Relaxed structures from a DFT study of the gas-phase reaction HfI4 + cyclo[NHSiH2NHSiH2] → Hf(NHSiH2NHSiH2I)I3; second reactant: a molecular model of a silazane ring of two Si, surface modeled: silicon nitride

They can include metastable forms and fragments. Learned potentials proposed many of the starting structures.

A free molecule (6 H, 1 Hf, 4 I, 2 N and 2 Si atoms, singlet), relaxed in ωB97X-D3(BJ):
15
pbc="F F F"
Hf -0.192 1.884 0.097
I 2.418 2.499 -0.252
I -1.126 4.182 1.112
I -1.749 1.612 -2.09
N -0.641 0.734 1.713
H -1.096 1.006 2.571
Si -0.018 -0.809 1.36
H -1.018 -1.895 1.226
H 1.119 -1.264 2.194
N 0.568 -0.383 -0.27
H 1.582 -0.291 -0.3
Si 0.018 -1.369 -1.616
H -1.43 -1.584 -1.494
H 0.463 -0.797 -2.896
I 1.102 -3.528 -1.355
